Relaxed structures from a DFT study of gaseous BHBr2; name: dibromoborane

They can include metastable forms and fragments. An ion may have rearranged or come apart. Learned potentials proposed many of the starting structures.

The cation of BHBr2 (1 B, 2 Br and 1 H atoms, charge +1, doublet), relaxed in ωB97X-D3(BJ):
4
pbc="F F F"
B 0.104 -0.222 -0.231
H 0.473 -0.996 -1.035
Br 0.009 1.676 -0.258
Br -0.585 -0.458 1.524

The anion of BHBr2 (1 B, 2 Br and 1 H atoms, charge -1, doublet), relaxed in ωB97X-D3(BJ):
4
pbc="F F F"
B -0.243 -0.169 -0.302
H 0.537 -0.881 -0.871
Br 0.256 1.791 -0.445
Br -0.55 -0.742 1.618
